Relaxed structures: Im-3m Na(110) on Pnnm PtGe2(110)

4 cells of Na(110) on 2 of PtGe2(110), with [1-10] along [001]; the film is strained by +1.3% and −0.7% in the plane and −0.4% along its normal. The learned potential PET-MAD placed the film on the substrate, for up to three pairs of terminations. DFT then relaxed up to 6 Å on each side of the interface, with the rest of the substrate held and the rest of the film rigid, and the same atoms of each slab alone.

The interface (Ge24Na16Pt12), relaxed in r2SCAN+rVV10:
52
Lattice="5.8771 0 0 0 8.4735 0 0 0 35.84" pbc="T T F"
Ge 0.002 5.331 7.102
Ge 2.941 5.331 7.102
Ge 1.47 1.192 7.843
Ge 4.409 1.192 7.843
Pt 1.471 3.556 8.523
Pt 4.409 3.556 8.523
Pt 2.938 7.73 8.523
Pt 5.876 7.73 8.523
Ge 1.468 5.91 9.474
Ge 4.407 5.91 9.474
Ge 0 2.859 10.445
Ge 2.939 2.859 10.445
Ge 0.001 0.401 10.769
Ge 2.94 0.401 10.769
Ge 1.47 5.796 11.941
Ge 4.408 5.796 11.941
Pt 0 3.914 12.727
Pt 2.939 3.914 12.727
Pt 1.469 8.151 12.727
Pt 4.408 8.151 12.727
Ge 1.468 2.03 13.501
Ge 4.409 2.03 13.502
Ge 0 7.421 14.658
Ge 2.939 7.423 14.676
Ge 0.001 4.957 15.034
Ge 2.939 4.965 15.032
Ge 1.522 1.904 15.951
Ge 4.358 1.904 15.952
Pt 0.002 0.129 16.88
Pt 2.94 0.057 16.96
Pt 1.476 4.238 16.983
Pt 4.403 4.239 16.982
Ge 1.414 6.639 17.692
Ge 4.46 6.64 17.694
Ge 0.006 2.429 18.196
Ge 2.944 2.563 18.378
Na 5.864 4.825 19.746
Na 1.485 0.313 19.786
Na 4.429 0.318 19.783
Na 2.928 5.253 19.837
Na 3.06 3.175 22.542
Na 3.064 7.547 22.918
Na 0.119 1.331 22.971
Na 0.132 5.6 22.992
Na 3.072 1.277 25.907
Na 0.134 3.396 25.907
Na 3.072 5.514 25.907
Na 0.134 7.632 25.907
Na 0.134 1.281 28.852
Na 3.073 3.4 28.852
Na 0.134 5.518 28.852
Na 3.073 7.636 28.852

The strained slab of Im-3m Na(110) alone (Na16), relaxed in r2SCAN+rVV10:
16
Lattice="5.8771 0 0 0 8.4735 0 0 0 22.4" pbc="T T F"
Na 3.021 1.322 6.608
Na 3.022 5.538 6.617
Na 0.087 3.439 6.656
Na 0.084 7.665 6.676
Na 3.05 3.433 9.644
Na 3.054 7.671 9.639
Na 0.111 1.319 9.667
Na 0.115 5.548 9.678
Na 3.078 1.316 12.657
Na 0.139 3.434 12.657
Na 3.078 5.553 12.657
Na 0.139 7.671 12.657
Na 0.14 1.32 15.602
Na 3.078 3.438 15.602
Na 0.14 5.557 15.602
Na 3.078 7.675 15.602
